Relaxed structures: amorphous SiO2/HfO2 with an oxide layer of 75% Nd and 25% Ga

Each slab has the added oxide between SiO2 below and HfO2 above. Learned potentials melted, quenched and relaxed it. DFT then relaxed only its middle, for up to 12 steps.

A slab (Ga2Hf24Nd6O108Si24), relaxed in r2SCAN:
164
Lattice="10.5 0 0 0 10.5 0 0 0 29" pbc="T T F"
O 10.41 6.859 5.142
O 7.79 6.24 5.152
O 4.939 6.402 5.204
O 6.233 4.165 5.377
O 9.533 4.225 5.482
O 2.525 7.428 5.527
O 0.733 9.463 5.513
O 2.498 0.951 5.692
Si 6.339 5.727 5.707
Si 9.263 5.832 5.734
O 10.414 1.648 5.798
O 7.831 2.153 5.774
O 5.089 1.95 5.936
Si 0.988 7.881 5.862
Si 1.001 0.464 6.14
Si 6.422 2.822 6.244
Si 9.294 2.764 6.208
Si 3.802 6.824 6.319
Si 3.625 1.691 6.603
O 2.949 3.075 7.09
O 6.349 5.993 7.314
O 4.55 7.909 7.284
O 3.467 5.588 7.352
O 9.305 6.053 7.359
O 0.857 7.606 7.465
O 0.977 0.293 7.746
O 1.061 4.887 7.701
O 3.947 0.714 7.837
O 9.174 3.035 7.831
O 6.599 3.22 7.831
O 7.126 8.416 7.788
Si 2.572 4.368 7.964
Si 5.906 7.375 8.019
Si 0.24 6.236 8.094
O 9.079 9.995 8.477
O 6.504 0.295 8.582
Si 7.905 3.385 8.809
Si 7.565 9.588 8.807
Si 0.049 10.474 9.032
Si 4.986 0.557 9.071
O 3.042 4.01 9.493
O 0 6.561 9.642
O 5.558 7.277 9.606
O 7.717 4.74 9.675
O 4.875 1.999 9.779
O 0.175 1.343 9.944
O 7.979 2.21 9.932
O 0.485 9.243 9.973
O 4.701 9.791 10.076
O 7.263 9.08 10.338
Si 4.176 3.283 10.431
Si 0.563 7.753 10.605
Si 5.706 8.579 10.576
O 5.334 4.331 10.853
O 2.096 7.4 10.995
Si 6.885 4.794 11.099
Si 0.197 1.838 11.484
Si 7.813 2.069 11.534
O 3.445 2.658 11.749
O 0.53 3.414 11.891
O 7.131 6.1 11.948
O 6.648 1.101 11.961
O 9.247 1.494 12.126
O 7.618 3.62 12.075
O 10.293 7.627 12.077
O 5.376 8.259 12.117
O 1.369 0.996 12.246
Ga 1.626 7.177 12.735
Si 2.694 1.732 12.826
Si 1.061 4.058 13.328
O 1.86 5.47 13.307
Si 5.878 7.822 13.616
O 1.658 8.793 13.581
O 3.563 0.756 13.757
Nd 8.393 5.598 13.807
Nd 6.108 0.209 13.868
O 2.132 2.897 13.907
O 7.369 8.421 13.857
Nd 9.753 9.107 14.17
O 5.697 6.36 14.302
O 10.415 4.276 14.43
O 4.82 8.778 14.494
O 8.246 0.605 15.006
O 5.872 2.137 15.003
O 9.872 7.043 14.991
Hf 2.834 9.236 15.084
O 7.691 4.211 15.419
O 2.859 7.293 15.539
Nd 3.794 2.477 15.711
Ga 4.475 6.371 15.684
O 0.878 9.738 15.931
Hf 7.622 2.216 15.955
O 3.622 4.79 16.051
Nd 0.926 5.815 16.133
O 3.678 0.17 16.365
O 5.358 6.379 17.405
O 6.653 1.187 17.491
O 8.806 2.98 17.53
Nd 7.62 4.968 17.61
O 2.708 3.111 17.702
O 5.627 3.596 17.783
O 2.446 8.599 17.843
O 9.132 8.721 17.784
Hf 0.553 9.694 17.882
O 9.753 6.037 18.002
O 5.812 9.134 18.043
Hf 3.945 4.802 18.165
O 2.105 5.824 18.242
Hf 3.937 10.025 18.218
O 9.661 0.587 18.417
Hf 7.685 10.149 18.377
O 1.911 0.449 18.705
O 4.317 1.098 19.326
Hf 5.962 2.305 19.324
Hf 9.186 7.378 19.315
Hf 5.765 7.488 19.321
Hf 2.41 2.231 19.416
Hf 9.227 2.323 19.366
O 7.411 6.388 19.382
Hf 2.451 7.351 19.433
O 4.19 6.235 19.668
O 0.559 8.38 19.704
O 7.55 1.022 19.819
O 0.573 3.099 19.826
O 7.593 3.586 19.838
O 4.06 3.542 19.897
O 4.018 8.743 19.901
O 7.58 8.799 19.91
O 2.323 2.29 21.532
O 5.821 2.289 21.532
O 9.322 2.289 21.533
O 2.32 7.539 21.533
O 5.822 7.54 21.535
O 9.322 7.54 21.535
O 2.325 4.815 21.725
O 5.821 4.814 21.728
O 9.322 4.813 21.731
O 2.323 10.065 21.728
O 5.824 10.064 21.727
O 9.321 10.063 21.732
Hf 0.573 3.701 22.016
Hf 4.073 3.7 22.017
Hf 7.571 3.701 22.016
Hf 0.572 8.95 22.019
Hf 4.072 8.951 22.017
Hf 7.572 8.95 22.021
Hf 2.324 1.037 23.115
Hf 5.823 1.035 23.115
Hf 9.322 1.036 23.116
Hf 2.324 6.285 23.115
Hf 5.822 6.285 23.117
Hf 9.323 6.285 23.117
O 0.573 2.327 23.486
O 4.072 2.329 23.488
O 7.568 2.327 23.487
O 0.575 5.135 23.541
O 4.073 5.138 23.544
O 7.571 5.139 23.541
O 0.572 7.575 23.49
O 4.068 7.579 23.487
O 7.572 7.578 23.492
O 0.573 10.388 23.542
O 4.074 10.388 23.541
O 7.571 10.388 23.546

A slab (Ga2Hf24Nd6O108Si24), relaxed in r2SCAN:
164
Lattice="10.5 0 0 0 10.5 0 0 0 29" pbc="T T F"
O 8.519 3.264 5.233
O 7.074 5.351 5.162
O 4.987 6.878 5.322
O 9.658 9.838 5.354
O 0.181 1.954 5.502
O 0.359 4.674 5.514
O 10.15 7.222 5.525
O 5.812 2.971 5.6
O 3.707 4.437 5.637
O 2.232 6.563 5.592
O 7.643 7.976 5.603
Si 7.146 3.866 5.831
Si 6.57 6.749 5.813
Si 9.993 3.36 5.925
Si 3.713 6.039 5.985
Si 9.18 8.419 6.029
Si 0.732 6.16 6.093
Si 0.029 0.477 6.153
O 3.584 1.677 6.245
Si 4.358 3.107 6.334
O 1.559 10.446 6.362
Si 2.772 0.63 7.204
O 6.54 6.491 7.401
O 9.819 3.483 7.536
O 7.267 3.893 7.455
O 9.779 0.637 7.598
O 3.912 6.239 7.589
O 9.44 8.628 7.648
O 0.684 6.24 7.724
O 3.672 9.899 7.805
O 4.418 3.445 7.904
O 2.139 1.494 8.432
Si 8.556 4.02 8.41
Si 5.299 6.483 8.413
O 8.817 5.601 8.733
Si 9.726 9.904 8.674
Si 0.029 5.573 9.032
O 5.135 7.989 8.969
Si 3.846 8.95 9.144
Si 4.75 3.823 9.394
O 0.832 4.084 9.388
O 5.41 5.297 9.519
O 2.565 8.007 9.455
O 0.495 9.45 9.536
Si 1.89 2.756 9.59
O 8.524 10.246 9.671
O 5.699 2.621 9.88
O 8.34 3.485 9.931
O 3.236 3.738 10.018
O 0.338 6.709 10.132
Si 1.139 8.113 10.209
O 4.148 9.702 10.578
O 1.838 2.074 11.055
O 6.671 9.143 11.109
Si 7.915 10.163 11.168
Si 6.192 2.29 11.376
O 7.308 1.147 11.537
Si 8.245 4.185 11.466
Si 5.187 8.982 11.704
O 8.494 5.71 11.755
O 1.163 8.363 11.79
O 5.06 7.365 11.855
O 6.756 3.673 12.029
Ga 2.526 3.782 12.047
O 4.896 1.971 12.232
O 9.194 3.171 12.334
O 3.999 4.903 12.403
O 8.888 9.772 12.363
O 0.963 4.52 12.485
Hf 3.322 0.821 12.873
Si 4.307 6.401 12.935
O 4.829 9.825 13.018
Si 10.338 3.748 13.343
O 3.002 7.263 13.283
Si 1.799 8.323 13.29
O 2.783 2.71 13.498
Nd 9.21 7.258 13.493
O 2.102 9.884 13.643
Nd 8.686 0.829 14.21
O 9.732 4.974 14.242
O 0.059 2.399 14.252
Nd 5.104 3.362 14.302
O 5.183 6.12 14.291
O 0.763 7.757 14.366
O 3.972 1.173 14.693
O 9.112 9.234 14.885
O 6.513 1.384 15.166
O 6.295 8.664 15.621
Nd 1.879 2.318 15.84
O 8.554 6.786 15.79
Ga 5.056 7.213 15.788
O 3.792 8.549 15.787
Hf 4.879 10.306 15.817
O 7.677 3.587 15.94
O 3.693 3.895 15.992
Hf 9.178 4.831 16.189
Hf 8.114 8.657 16.485
Nd 1.574 8.861 16.461
O 0.324 3.8 16.72
O 8.355 0.28 16.78
O 3.166 0.335 16.926
Hf 7.143 2.046 17.14
O 0.649 0.618 17.171
O 5.3 6.08 17.247
O 2.195 6.862 17.447
O 5.811 0.373 17.516
Hf 4.078 4.218 17.878
O 5.655 3.159 17.973
O 9.366 5.423 18.106
O 9.635 8.657 18.061
O 8.874 2.32 18.271
O 2.523 2.886 18.323
O 6.954 8.338 18.344
Hf 9.552 0.403 18.471
Hf 2.444 0.72 18.779
O 1.935 9.212 18.833
Nd 0.212 3.613 18.986
Hf 5.863 6.791 19.084
Hf 9.434 7.004 19.243
Hf 2.61 7.399 19.23
O 4.538 8.316 19.25
Hf 5.891 9.956 19.266
O 4.089 5.718 19.571
O 7.712 0.229 19.663
O 4.201 0.521 19.732
O 0.603 1.028 19.697
O 0.742 6.207 19.75
O 7.656 6.166 19.788
O 2.437 2.069 21.379
O 5.942 2.066 21.378
O 9.44 2.069 21.382
O 2.437 7.32 21.38
O 5.942 7.316 21.376
O 9.443 7.317 21.376
O 2.44 4.79 21.575
O 5.94 4.789 21.569
O 9.441 4.789 21.577
O 2.439 10.042 21.578
O 5.941 10.038 21.572
O 9.439 10.04 21.572
Hf 0.688 0.656 21.864
Hf 4.191 0.654 21.861
Hf 7.69 0.656 21.863
Hf 0.691 5.906 21.864
Hf 4.19 5.904 21.86
Hf 7.691 5.904 21.858
Hf 2.44 3.318 22.964
Hf 5.94 3.318 22.962
Hf 9.44 3.318 22.968
Hf 2.439 8.568 22.965
Hf 5.941 8.566 22.962
Hf 9.439 8.567 22.962
O 0.69 2.023 23.339
O 4.189 2.022 23.333
O 7.691 2.023 23.338
O 0.688 7.273 23.339
O 4.192 7.271 23.334
O 7.691 7.272 23.331
O 0.691 4.466 23.392
O 4.191 4.463 23.387
O 7.686 4.466 23.389
O 0.687 9.716 23.39
O 4.191 9.713 23.388
O 7.689 9.714 23.389

A slab (Ga2Hf24Nd6O108Si24), relaxed in r2SCAN:
164
Lattice="10.5 0 0 0 10.5 0 0 0 29" pbc="T T F"
O 9.453 1.031 5.194
O 2.692 1.472 5.206
O 0.976 9.902 5.186
O 3.265 4.152 5.429
O 9.105 8.671 5.393
O 3.424 9.337 5.379
O 4.354 6.725 5.452
O 8.498 3.562 5.575
Si 9.963 10.041 5.705
O 0.69 3.065 5.824
Si 2.359 10.477 5.801
O 5.934 4.643 5.864
O 8.193 6.123 5.919
Si 9.647 2.476 5.989
Si 2.338 2.895 5.956
Si 4.397 5.188 6.067
Si 4.208 8.184 6.199
Si 7.524 4.675 6.304
Si 8.807 7.499 6.526
O 5.645 8.907 6.478
O 9.979 10.101 7.328
O 2.252 0.192 7.433
O 10.143 7.243 7.389
O 2.799 2.696 7.513
O 9.347 2.107 7.552
O 3.961 5.355 7.635
O 3.351 7.867 7.552
O 7.769 8.031 7.633
O 7.481 0.161 7.679
Si 6.704 9.219 7.662
O 7.533 4.379 7.89
Si 9.003 0.622 8.109
Si 2.952 1.328 8.378
Si 3.072 6.487 8.387
O 1.5 6.109 8.521
O 4.458 0.77 8.641
Si 10.492 6.564 8.804
O 5.982 9.189 9.094
O 9.53 5.309 9.287
Si 8.034 4.602 9.406
O 9.304 0.508 9.665
O 2.312 1.552 9.834
O 10.437 7.816 9.838
Si 5.151 10.378 9.808
O 3.575 6.877 9.874
O 7.803 3.174 10.216
O 7.089 5.665 10.171
O 6.152 0.927 10.563
O 4.079 9.518 10.688
Si 4.059 7.896 11.045
O 8.136 7.905 11.139
Si 9.696 0.639 11.213
Si 7.116 2.062 11.23
Si 9.727 8.099 11.246
Si 6.986 6.786 11.322
O 5.608 7.551 11.313
Si 2.009 1.994 11.373
O 0.434 1.579 11.54
O 2.363 3.497 11.751
O 9.967 9.629 11.806
O 8.364 1.239 11.938
O 10.343 6.965 12.209
O 2.886 1.107 12.444
O 6.274 2.738 12.443
O 3.254 7.583 12.38
O 7.089 6.072 12.781
Nd 3.502 4.052 13.621
Si 10.231 6.766 13.796
Si 3.126 0.378 13.883
Ga 5.851 1.788 13.971
O 2.382 9.477 14.029
O 4.772 0.281 14.052
O 4.705 6.083 14.067
Si 6.286 6.423 14.167
O 9.868 5.302 14.355
O 1.258 6.87 14.41
Hf 3.127 7.657 14.392
O 9.286 7.957 14.366
O 10.039 1.999 14.483
Nd 9.173 10.384 14.725
O 6.486 7.923 14.754
O 7.317 1.256 14.899
O 5.106 3.106 15.026
O 2.632 1.34 15.083
Nd 8.369 3.537 15.162
O 1.913 3.857 15.163
O 7.165 5.616 15.303
Hf 0.947 2.079 15.869
O 4.099 8.478 15.945
Hf 1.006 5.441 16
Hf 8.127 7.4 16.058
O 2.971 6.174 16.158
Nd 5.776 10.098 16.265
O 7.94 9.336 16.413
O 10.171 3.771 16.483
O 10.398 0.42 16.611
O 10.001 6.803 16.623
Hf 4.498 6.966 17.32
Nd 4.964 3.281 17.418
O 6.211 1.45 17.709
O 5.695 5.423 17.748
O 1.211 2.347 17.883
O 7.897 3.641 17.953
O 1.025 5.303 18.032
O 7.908 7.09 18.095
O 5.541 8.61 18.085
O 0.909 8.756 18.074
Ga 10.306 10.41 18.437
Hf 9.987 3.582 18.492
Hf 10.112 7.265 18.594
O 3.522 0.67 18.744
O 3.424 6.833 18.936
O 9.246 1.619 18.955
O 3.397 3.689 19.107
O 9.09 9.082 19.116
Hf 7.243 5.291 19.262
O 9.248 5.337 19.332
Hf 7.289 1.818 19.352
Hf 7.114 8.688 19.428
Nd 2.716 9.082 19.369
Hf 2.298 1.937 19.508
Hf 2.258 5.307 19.598
O 1.021 0.257 19.921
O 6.508 0.04 20.001
O 6.307 3.526 19.951
O 0.903 3.626 20.078
O 0.977 6.96 20.083
O 6.332 6.972 20.1
O 2.225 1.812 21.671
O 7.476 1.811 21.672
O 2.225 5.305 21.669
O 7.474 5.307 21.673
O 2.223 8.81 21.666
O 7.473 8.809 21.671
O 4.947 1.806 21.86
O 10.197 1.814 21.867
O 4.946 5.303 21.865
O 10.195 5.309 21.864
O 4.945 8.805 21.863
O 10.195 8.81 21.866
Hf 0.811 0.061 22.152
Hf 6.062 0.057 22.153
Hf 0.815 3.562 22.155
Hf 6.065 3.556 22.153
Hf 0.809 7.059 22.15
Hf 6.06 7.055 22.154
Hf 3.479 1.805 23.254
Hf 8.728 1.811 23.258
Hf 3.476 5.303 23.254
Hf 8.727 5.308 23.257
Hf 3.474 8.805 23.251
Hf 8.724 8.808 23.256
O 2.181 0.056 23.625
O 7.431 0.059 23.628
O 2.184 3.56 23.63
O 7.433 3.559 23.63
O 2.18 7.06 23.622
O 7.429 7.062 23.629
O 4.623 0.055 23.675
O 9.872 0.061 23.678
O 4.626 3.552 23.679
O 9.876 3.562 23.683
O 4.621 7.053 23.678
O 9.872 7.058 23.679

A slab (Ga2Hf24Nd6O108Si24), relaxed in r2SCAN:
164
Lattice="10.5 0 0 0 10.5 0 0 0 29" pbc="T T F"
O 9.097 1.572 5.136
O 8.231 4.339 5.225
O 7.171 6.848 5.226
O 8.261 9.441 5.282
O 0.413 10.182 5.526
Si 9.341 0.075 5.787
Si 8.939 3.014 5.928
O 5.529 4.785 5.897
Si 7.1 5.345 5.907
Si 7.196 8.347 5.914
O 5.653 8.899 5.932
O 3.192 10.084 5.877
O 5.599 0.946 6.111
O 2.897 3.779 6.35
O 10.487 3.394 6.439
Si 4.717 10.113 6.497
Si 1.708 10.411 6.509
O 1.726 1.472 6.948
O 7.702 2.66 6.952
Si 1.526 3.075 7.013
Si 4.393 4.19 6.955
Si 6.295 1.896 7.249
O 9.164 0.213 7.405
O 7.702 8.119 7.444
O 7.541 5.536 7.466
O 5.116 2.912 7.651
O 1.435 9.415 7.766
O 4.487 10.1 8.106
O 4.138 5.215 8.188
O 6.744 0.899 8.44
Si 7.386 6.855 8.41
O 1.603 3.578 8.546
Si 8.28 0.438 8.726
O 5.848 6.997 8.909
O 9.063 1.678 9.389
Si 1.634 9.967 9.372
O 1.833 1.094 9.499
Si 5.014 5.712 9.502
Si 4.437 9.902 9.706
O 8.093 7.25 9.802
Si 1.672 2.666 9.874
O 2.969 9.231 9.933
O 8.157 9.781 9.855
O 6.044 4.632 10.214
O 5.713 9.074 10.201
Si 7.232 8.561 10.403
O 0.425 9.725 10.438
O 4.402 0.755 10.593
O 4.129 6.416 10.623
O 0.35 2.973 10.732
Si 9.38 2.338 10.816
O 2.888 3.256 10.754
O 8.373 3.546 11.125
O 6.223 2.29 11.55
Si 6.792 3.825 11.474
O 9.484 1.097 11.889
Si 10.335 10.187 11.888
Si 5.048 1.276 11.981
O 7.081 8.089 11.962
Si 3.696 6.383 12.18
Si 3.034 3.478 12.348
O 2.142 6.609 12.269
O 9.331 9.043 12.371
O 3.999 4.78 12.619
O 5.556 0.065 12.902
O 3.985 2.215 12.866
O 6.713 4.494 12.914
Si 8.298 8.059 13.062
O 0.881 10.273 13.099
O 1.688 3.545 13.21
O 4.569 7.354 13.203
O 8.997 6.724 13.56
Ga 5.622 8.882 13.62
Nd 0.754 5.831 13.812
O 7.432 8.634 14.341
O 1.666 8.113 14.553
Si 1.172 9.649 14.611
Nd 5.442 3.977 14.702
O 2.29 0.252 15.067
O 2.736 5.133 15.123
O 4.904 9.204 15.306
Nd 8.642 1.01 15.538
Nd 2.062 2.891 15.477
Nd 3.49 7.171 15.576
O 10.39 9.665 15.639
Ga 3.986 0.246 15.712
O 6.856 2.436 15.825
Nd 8.116 6.696 15.804
O 4.275 2.045 15.887
O 10.209 5.653 15.896
O 5.835 5.882 15.88
O 10.438 2.232 15.959
O 3.918 10.338 17.504
O 9.288 0.528 17.64
Hf 5.698 2.392 17.638
O 1.61 3.84 17.639
O 4.392 4.074 17.553
O 1.581 7.499 17.59
O 9.472 7.524 17.579
O 6.573 0.378 17.703
O 4.294 7.435 17.727
O 6.85 7.546 17.738
O 1.365 0.492 17.817
O 6.884 4.121 17.802
O 9.6 3.96 17.888
Hf 0.21 5.706 17.875
Hf 0.198 9.247 17.885
Hf 0.137 2.209 18.096
Hf 5.534 5.71 18.058
Hf 5.438 9.146 18.159
O 4.022 2.074 19.022
Hf 2.839 0.402 19.212
Hf 2.96 3.888 19.169
Hf 8.004 0.499 19.259
Hf 8.191 3.999 19.316
Hf 2.828 7.417 19.258
Hf 8.196 7.528 19.293
O 9.293 5.82 19.421
O 9.292 9.279 19.398
O 4.019 5.669 19.472
O 6.719 2.238 19.579
O 9.237 2.154 19.582
O 1.504 5.707 19.606
O 1.465 9.141 19.617
O 4.054 9.159 19.637
O 1.536 2.24 19.711
O 6.764 5.788 19.727
O 6.757 9.23 19.737
O 2.631 0.463 21.362
O 7.883 0.47 21.368
O 2.633 3.966 21.363
O 7.883 3.96 21.368
O 2.632 7.464 21.367
O 7.882 7.465 21.367
O 0.104 0.464 21.557
O 5.355 0.466 21.557
O 0.105 3.966 21.559
O 5.355 3.964 21.561
O 0.104 7.465 21.561
O 5.356 7.464 21.562
Hf 1.219 2.215 21.843
Hf 1.22 5.716 21.849
Hf 1.22 9.215 21.847
Hf 6.47 9.216 21.849
Hf 6.472 2.215 21.854
Hf 6.469 5.713 21.851
Hf 3.883 0.463 22.947
Hf 3.883 3.962 22.95
Hf 9.135 0.464 22.952
Hf 9.135 3.963 22.952
Hf 3.884 7.463 22.951
Hf 9.134 7.464 22.951
O 2.589 2.215 23.317
O 7.84 2.217 23.331
O 2.589 5.715 23.324
O 7.84 5.716 23.324
O 2.589 9.219 23.322
O 7.84 9.218 23.322
O 5.03 2.212 23.376
O 10.283 2.213 23.372
O 5.031 5.713 23.375
O 10.281 5.714 23.375
O 5.03 9.214 23.373
O 10.281 9.215 23.375

A slab (Ga2Hf24Nd6O108Si24), relaxed in r2SCAN:
164
Lattice="10.5 0 0 0 10.5 0 0 0 29" pbc="T T F"
O 8.393 4.509 5.075
O 8.244 7.063 5.065
O 7.973 9.884 5.15
O 0.347 5.81 5.287
O 7.394 2.097 5.418
O 5.726 4.216 5.55
O 3.001 4.612 5.579
Si 9.213 5.822 5.602
O 9.852 1.128 5.753
Si 8.248 0.815 5.926
Si 7.237 3.66 5.854
Si 8.273 8.459 5.907
O 0.649 3.451 5.997
Si 1.443 4.853 6.09
O 4.195 2.248 6.186
Si 4.308 3.884 6.274
O 9.821 8.393 6.343
Si 0.405 1.994 6.634
O 1.873 1.411 6.884
O 9.158 5.789 7.229
O 1.326 9.439 7.154
Si 3.43 1.327 7.274
O 7.431 8.527 7.322
O 3.8 10.243 7.379
O 7.784 0.582 7.48
O 7.485 3.846 7.467
O 1.698 5.361 7.62
Si 0.031 8.687 7.746
O 4.382 4.26 7.877
O 3.086 7.684 7.941
O 10.147 2.132 8.029
Si 2.68 9.255 8.001
Si 8.338 4.94 8.325
Si 7.905 9.722 8.361
Si 1.965 6.646 8.559
O 0.535 7.417 8.617
O 3.798 1.893 8.746
O 9.495 9.501 8.69
O 7.292 5.969 9.002
Si 4.341 3.359 9.257
O 9.221 4.16 9.417
Si 9.671 2.571 9.549
O 2.361 9.706 9.533
O 7.074 9.839 9.693
O 8.321 1.697 9.85
O 5.717 3.405 10.148
O 2.099 6.142 10.067
O 3.261 3.858 10.37
Si 6.926 6.596 10.429
O 5.432 7.267 10.45
Si 7.625 0.52 10.674
O 0.065 2.505 10.875
O 8.04 7.481 11.136
Si 2.446 9.734 11.132
O 6.199 1.059 11.23
Si 2.634 5.129 11.184
O 6.848 5.327 11.509
O 3.456 0.494 11.582
Si 6.33 3.788 11.636
O 8.714 10.312 11.643
O 3.144 8.397 11.677
Si 4.673 7.754 11.829
O 0.97 9.976 11.774
O 3.721 6.046 11.989
Si 5.064 0.291 12.067
O 5.437 9.256 12.101
O 1.728 4.432 12.336
O 7.531 3.03 12.421
Si 10.021 9.946 12.504
O 5.135 3.879 12.8
Nd 9.928 3.461 12.95
Nd 2.894 2.463 13.201
O 5.396 7.193 13.239
Nd 7.819 6.948 13.295
O 5.001 1.162 13.429
O 9.78 8.599 13.4
O 10.011 0.743 13.585
O 8.628 4.996 14.004
Hf 4.258 5.635 13.952
O 7.451 0.036 14.418
Si 8.873 0.719 14.783
Nd 6.774 3.571 14.777
O 3.775 3.784 14.83
O 0.992 3.324 14.865
O 1.442 9.265 14.976
O 3.037 1.103 15.124
O 2.648 6.144 15.056
Ga 4.806 0.633 15.17
O 8.784 2.247 15.274
O 5.728 5.67 15.342
Hf 10.313 8.402 15.469
O 8.369 7.694 15.575
O 5.14 9.446 15.802
Hf 2.24 4.452 15.906
Hf 7.144 9.223 15.96
O 9.377 10.154 15.962
O 5.687 1.926 16.061
Ga 2.051 10.484 16.101
Nd 10.06 2.786 17.233
O 1.237 1.121 17.323
O 6.474 4.037 17.335
O 0.327 7.71 17.326
Hf 5.288 5.903 17.421
O 6.391 7.729 17.395
O 3.756 4.454 17.506
O 2.761 9.488 17.559
O 6.962 10.277 17.587
O 1.168 4.325 17.659
Hf 4.956 2.649 17.795
Hf 4.926 9.181 18.008
O 4.306 0.663 18.065
O 3.847 7.331 18.061
O 8.864 5.111 18.349
Hf 1.895 7.879 18.536
O 8.394 2.189 18.628
Nd 8.491 7.35 18.668
Hf 2.357 0.768 18.937
O 3.325 2.555 19.065
O 5.842 5.519 19.248
Hf 7.569 0.495 19.333
Hf 7.478 4.066 19.256
Hf 2.152 4.084 19.383
O 6.02 2.415 19.463
O 8.992 9.654 19.453
O 1.386 9.511 19.635
O 0.944 2.372 19.669
O 1.663 6.171 19.669
O 5.818 9.448 19.779
O 7.417 6.734 20.61
O 9.753 7.638 20.698
O 9.004 3.704 20.901
O 3.956 4.152 21.079
O 3.974 0.773 21.239
O 6.587 0.771 21.188
O 9.294 0.875 21.216
O 6.485 4.218 21.198
O 4.024 7.622 21.203
Hf 10.382 9.682 21.153
O 1.202 4.245 21.422
Hf 0.533 6.241 21.404
Hf 5.464 2.499 21.575
Hf 5.57 6.032 21.605
O 1.274 0.586 21.746
Hf 0.132 2.443 21.681
Hf 5.371 9.712 21.917
O 1.296 8.19 21.952
Hf 8.145 7.454 22.276
O 6.169 7.98 22.406
Hf 8.056 4.146 22.6
O 9.449 5.878 22.612
Hf 2.75 4.248 22.724
O 8.884 9.353 22.715
Hf 7.924 0.832 22.753
Hf 2.849 0.968 22.885
Hf 2.99 7.595 22.861
O 4.097 2.569 23.115
O 6.818 2.585 23.083
O 7.019 5.82 23.102
O 4.175 5.86 23.124
O 9.293 2.502 23.234
O 1.721 6.003 23.166
O 1.619 2.578 23.287
O 3.551 9.55 23.31
O 6.308 10.389 23.492

A slab (Ga2Hf24Nd6O108Si24), relaxed in r2SCAN:
164
Lattice="10.5 0 0 0 10.5 0 0 0 29" pbc="T T F"
O 4.413 2.258 5.126
O 3.94 5.146 5.176
O 2.058 3.404 5.315
O 4.41 7.723 5.43
O 5.436 10.142 5.517
O 2.868 0.084 5.587
O 1.858 6.798 5.585
O 9.622 7.086 5.634
Si 3.628 3.621 5.66
O 0.536 1.276 5.823
O 7.02 7.79 5.792
Si 4.308 0.776 5.875
Si 3.434 6.524 5.912
O 0.703 9.109 6.004
Si 5.616 8.594 6.081
Si 0.883 2.815 6.244
O 10.113 3.799 6.155
O 7.891 5.193 6.265
Si 0.564 7.515 6.262
Si 1.424 10.497 6.323
Si 8.194 6.815 6.385
Si 8.693 3.921 6.929
O 8.135 2.381 6.976
O 3.928 3.719 7.249
O 4.317 1.161 7.466
O 3.536 6.479 7.522
O 5.439 8.671 7.698
O 1.507 2.741 7.76
O 1.609 0.13 7.945
O 0.491 7.145 7.858
O 6.822 0.281 7.994
O 8.406 7.182 7.966
Si 4.563 2.6 8.203
Si 7.302 1.797 8.26
O 6.127 2.892 8.301
O 8.848 4.271 8.489
Si 1.221 1.483 8.747
Si 6.03 9.64 8.848
Si 9.74 7.282 8.904
O 10.125 1.257 9.029
Si 3.534 6.055 9.09
O 2.285 5.026 9.446
O 5.03 5.497 9.504
O 3.934 2.769 9.62
O 7.962 2.135 9.735
O 6.963 8.611 9.729
O 9.664 8.681 9.674
Si 9.043 4.706 10.004
O 5.07 10.345 9.989
O 9.616 6.225 10.092
O 3.199 7.291 10.145
O 1.908 1.468 10.153
Si 9.2 1.263 10.347
O 10.437 4.011 10.629
Si 8.304 8.884 10.588
O 7.551 4.755 10.663
O 8.294 10.477 10.726
Si 1.476 4.613 10.812
Si 5.957 5.138 10.825
Si 3.902 2.973 11.191
Si 4.907 0.128 11.626
O 5.18 3.904 11.56
Si 2.47 7.293 11.6
O 2.477 3.633 11.657
O 1.419 5.997 11.7
O 9.94 1.387 11.771
O 5.914 6.449 11.775
O 3.996 1.522 11.882
Nd 1.617 0.367 12.008
O 1.458 8.488 11.986
O 8.495 8.31 12.062
O 3.808 9.626 12.297
O 6.233 0.236 12.437
O 3.539 7.031 12.841
Si 5.181 6.701 13.199
Nd 8.299 0.13 13.282
Nd 10.219 7.301 13.339
O 5.567 8.059 13.985
O 5.333 5.411 14.112
O 2.11 0.269 14.294
Hf 3.58 8.964 14.27
O 9.545 9.08 14.529
O 10.099 5.504 14.641
O 10.028 1.209 14.691
O 1.583 8.361 14.935
O 7.195 1.096 15.209
O 4.113 2.187 15.23
O 1.836 3.648 15.215
Ga 2.321 1.866 15.282
O 4.547 9.926 15.636
Nd 4.27 4.471 15.745
Hf 0.414 10.097 15.65
O 3.799 7.321 15.752
Ga 8.775 1.53 16.046
Hf 0.161 4.347 16.066
Hf 5.489 1.198 16.317
O 8.988 3.257 16.537
Nd 6.007 7.998 16.574
O 1.459 1.168 16.746
Hf 2.127 7.497 16.722
O 6 3.202 16.827
O 9.313 0.008 16.986
O 1.02 5.932 17.013
O 5.149 5.794 17.424
O 1.21 9.139 17.431
O 6.307 10.167 17.496
O 8.419 5.473 17.623
Hf 7.481 3.709 17.997
O 4.206 1.243 18.08
O 1.183 3.704 18.09
O 7.92 8.217 18.442
O 7.892 1.839 18.492
O 4.937 8.15 18.671
Hf 8.264 10.307 18.726
Nd 2.009 1.743 18.835
O 2.534 7.192 18.763
Hf 1.212 5.433 19.115
Hf 4.887 10.129 19.092
O 10.443 7.238 19.242
Hf 4.674 6.211 19.251
Hf 8.526 6.507 19.269
Hf 1.18 8.761 19.407
O 6.604 5.17 19.64
O 10.14 10.054 19.698
O 3.141 4.901 19.755
O 9.927 4.884 19.849
O 2.885 9.985 19.757
O 6.628 10.196 19.928
O 1.311 1.002 21.428
O 4.813 0.999 21.426
O 8.313 0.999 21.426
O 8.317 6.249 21.434
O 1.312 6.252 21.436
O 4.811 6.25 21.431
O 1.314 3.726 21.628
O 4.813 3.725 21.627
O 8.316 3.724 21.626
O 1.314 8.974 21.625
O 4.815 8.973 21.623
O 8.318 8.973 21.626
Hf 3.064 4.84 21.919
Hf 6.565 4.838 21.917
Hf 10.064 4.84 21.92
Hf 3.064 10.089 21.911
Hf 6.567 10.087 21.91
Hf 10.066 10.089 21.913
Hf 1.313 2.252 23.014
Hf 4.813 2.25 23.012
Hf 8.314 2.25 23.012
Hf 1.314 7.505 23.018
Hf 4.815 7.503 23.015
Hf 8.316 7.502 23.017
O 3.066 0.958 23.382
O 6.564 0.958 23.38
O 10.061 0.957 23.385
O 3.063 3.398 23.442
O 6.564 3.398 23.44
O 10.064 3.397 23.442
O 3.07 6.209 23.391
O 6.562 6.21 23.386
O 10.062 6.207 23.394
O 10.067 8.649 23.442
O 3.064 8.651 23.439
O 6.566 8.65 23.438
